Relaxed structures from a DFT study of H2 adsorbed on Ru(0001) precovered with 13.8 H per nm²

They can include metastable forms and reference structures, such as a clean host or a free molecule. Learned potentials proposed many of the starting structures, and made any amorphous part.

A slab (H16Ru64), relaxed in rev-vdW-DF2 with the first 32 atoms held:
80
Lattice="10.8425 0 0 -5.4212 9.3898 0 0 0 22.5" pbc="T T F"
Ru 0 1.565 6
Ru 2.711 1.565 6
Ru 5.421 1.565 6
Ru 8.132 1.565 6
Ru -1.355 3.912 6
Ru 1.355 3.912 6
Ru 4.066 3.912 6
Ru 6.777 3.912 6
Ru -2.711 6.26 6
Ru 0 6.26 6
Ru 2.711 6.26 6
Ru 5.421 6.26 6
Ru -4.066 8.607 6
Ru -1.355 8.607 6
Ru 1.355 8.607 6
Ru 4.066 8.607 6
Ru 1.355 0.783 8.138
Ru 4.066 0.783 8.138
Ru 6.777 0.783 8.138
Ru 9.487 0.783 8.138
Ru 0 3.13 8.138
Ru 2.711 3.13 8.138
Ru 5.421 3.13 8.138
Ru 8.132 3.13 8.138
Ru -1.355 5.477 8.138
Ru 1.355 5.477 8.138
Ru 4.066 5.477 8.138
Ru 6.777 5.477 8.138
Ru -2.711 7.825 8.138
Ru 0 7.825 8.138
Ru 2.711 7.825 8.138
Ru 5.421 7.825 8.138
Ru 0.008 1.564 10.247
Ru 2.717 1.562 10.248
Ru 5.425 1.563 10.248
Ru 1.355 3.914 10.249
Ru 4.077 3.913 10.249
Ru 8.136 1.56 10.255
Ru -1.344 3.906 10.273
Ru 6.774 3.902 10.271
Ru 2.715 6.249 10.251
Ru -2.707 6.254 10.256
Ru 0.007 6.257 10.257
Ru 5.424 6.259 10.258
Ru -4.061 8.609 10.27
Ru -1.348 8.611 10.269
Ru 1.364 8.604 10.254
Ru 4.069 8.601 10.257
Ru 1.355 0.772 12.34
Ru 4.076 0.777 12.342
Ru 0.007 3.12 12.347
Ru 5.428 3.12 12.347
Ru 6.768 0.783 12.372
Ru 9.509 0.785 12.37
Ru 2.716 3.069 12.428
Ru 8.139 3.125 12.374
Ru -1.353 5.469 12.372
Ru 1.355 5.474 12.368
Ru 4.081 5.474 12.368
Ru 6.782 5.474 12.372
Ru -2.706 7.816 12.372
Ru 0.008 7.812 12.372
Ru 2.718 7.822 12.371
Ru 5.426 7.81 12.376
H 0.011 0.007 13.415
H 5.426 0.004 13.415
H -1.335 2.331 13.418
H 6.773 2.328 13.419
H -2.703 4.686 13.422
H 0.025 4.679 13.414
H 2.716 4.698 13.362
H 5.406 4.678 13.416
H -4.059 7.038 13.424
H -1.34 7.038 13.419
H 1.363 7.039 13.416
H 4.07 7.037 13.42
H -2.705 9.388 13.402
H 2.718 9.388 13.402
H 3.227 2.626 14.01
H 2.279 2.667 14.042

A slab (H16Ru64), relaxed in rev-vdW-DF2 with the first 32 atoms held:
80
Lattice="10.8425 0 0 -5.4212 9.3898 0 0 0 22.5" pbc="T T F"
Ru 0 1.565 6
Ru 2.711 1.565 6
Ru 5.421 1.565 6
Ru 8.132 1.565 6
Ru -1.355 3.912 6
Ru 1.355 3.912 6
Ru 4.066 3.912 6
Ru 6.777 3.912 6
Ru -2.711 6.26 6
Ru 0 6.26 6
Ru 2.711 6.26 6
Ru 5.421 6.26 6
Ru -4.066 8.607 6
Ru -1.355 8.607 6
Ru 1.355 8.607 6
Ru 4.066 8.607 6
Ru 1.355 0.783 8.138
Ru 4.066 0.783 8.138
Ru 6.777 0.783 8.138
Ru 9.487 0.783 8.138
Ru 0 3.13 8.138
Ru 2.711 3.13 8.138
Ru 5.421 3.13 8.138
Ru 8.132 3.13 8.138
Ru -1.355 5.477 8.138
Ru 1.355 5.477 8.138
Ru 4.066 5.477 8.138
Ru 6.777 5.477 8.138
Ru -2.711 7.825 8.138
Ru 0 7.825 8.138
Ru 2.711 7.825 8.138
Ru 5.421 7.825 8.138
Ru 2.717 1.545 10.245
Ru 1.331 3.9 10.233
Ru 4.1 3.896 10.234
Ru 2.715 6.277 10.235
Ru 0.005 1.569 10.252
Ru 5.426 1.568 10.254
Ru 8.135 1.558 10.252
Ru -1.344 3.904 10.277
Ru 6.773 3.901 10.276
Ru -2.707 6.259 10.262
Ru 0.003 6.258 10.267
Ru 5.426 6.258 10.268
Ru -4.064 8.61 10.272
Ru -1.347 8.611 10.271
Ru 1.364 8.605 10.26
Ru 4.067 8.604 10.263
H 2.712 4.675 11.556
Ru 1.368 0.785 12.345
Ru 4.063 0.787 12.344
Ru 6.772 0.785 12.373
Ru 9.503 0.786 12.373
Ru 2.716 3.05 12.412
Ru 0.009 3.121 12.362
Ru 5.423 3.12 12.363
Ru 8.14 3.128 12.374
Ru -1.351 5.479 12.376
Ru 1.302 5.499 12.378
Ru 4.132 5.501 12.38
Ru 6.779 5.481 12.375
Ru -2.709 7.821 12.378
Ru 0.002 7.816 12.377
Ru 2.717 7.817 12.384
Ru 5.433 7.815 12.38
H 0.009 0.014 13.409
H 2.716 0.03 13.418
H 5.426 0.013 13.409
H -1.331 2.333 13.421
H 6.767 2.331 13.422
H -2.703 4.682 13.419
H 0.023 4.675 13.44
H 5.405 4.673 13.443
H -4.054 7.046 13.433
H -1.347 7.048 13.428
H 1.377 7.033 13.441
H 4.054 7.032 13.445
H 2.717 9.388 13.407
H 3.165 3.024 14.093
H 2.258 3.069 14.091

A slab (H16Ru64), relaxed in rev-vdW-DF2 with the first 32 atoms held:
80
Lattice="10.8425 0 0 -5.4212 9.3898 0 0 0 22.5" pbc="T T F"
Ru 0 1.565 6
Ru 2.711 1.565 6
Ru 5.421 1.565 6
Ru 8.132 1.565 6
Ru -1.355 3.912 6
Ru 1.355 3.912 6
Ru 4.066 3.912 6
Ru 6.777 3.912 6
Ru -2.711 6.26 6
Ru 0 6.26 6
Ru 2.711 6.26 6
Ru 5.421 6.26 6
Ru -4.066 8.607 6
Ru -1.355 8.607 6
Ru 1.355 8.607 6
Ru 4.066 8.607 6
Ru 1.355 0.783 8.138
Ru 4.066 0.783 8.138
Ru 6.777 0.783 8.138
Ru 9.487 0.783 8.138
Ru 0 3.13 8.138
Ru 2.711 3.13 8.138
Ru 5.421 3.13 8.138
Ru 8.132 3.13 8.138
Ru -1.355 5.477 8.138
Ru 1.355 5.477 8.138
Ru 4.066 5.477 8.138
Ru 6.777 5.477 8.138
Ru -2.711 7.825 8.138
Ru 0 7.825 8.138
Ru 2.711 7.825 8.138
Ru 5.421 7.825 8.138
Ru 8.135 1.56 10.247
Ru -1.353 3.912 10.244
Ru 0.005 6.259 10.247
Ru 0.007 1.565 10.262
Ru 2.716 1.562 10.253
Ru 5.423 1.562 10.253
Ru 1.359 3.906 10.263
Ru 4.071 3.909 10.254
Ru 6.783 3.908 10.264
Ru -2.704 6.256 10.264
Ru 2.713 6.255 10.265
Ru 5.425 6.257 10.261
Ru -4.061 8.605 10.255
Ru -1.352 8.607 10.253
Ru 1.361 8.604 10.254
Ru 4.071 8.607 10.265
Ru 9.489 0.794 12.344
Ru -0.018 3.139 12.343
Ru 8.16 3.121 12.339
Ru -1.334 5.458 12.341
Ru 1.345 5.469 12.345
Ru 1.348 0.784 12.374
Ru 4.07 0.78 12.371
Ru 6.799 0.788 12.373
Ru 2.704 3.135 12.374
Ru 5.424 3.132 12.374
Ru 4.07 5.476 12.374
Ru 6.779 5.475 12.374
Ru -2.712 7.821 12.373
Ru 0.006 7.803 12.371
Ru 2.72 7.82 12.376
Ru 5.424 7.82 12.373
H 0.003 0.035 13.416
H 8.134 0.027 13.42
H 1.389 2.328 13.399
H 4.073 2.338 13.414
H 6.806 2.339 13.405
H -2.66 4.667 13.404
H 2.681 4.673 13.417
H 5.431 4.682 13.426
H -4.05 7.04 13.426
H -1.334 7.024 13.404
H 1.335 7.032 13.419
H 4.072 7.039 13.425
H -2.7 9.388 13.415
H 0.009 9.384 13.397
H -0.326 3.759 14.774
H -0.303 3.073 15.101
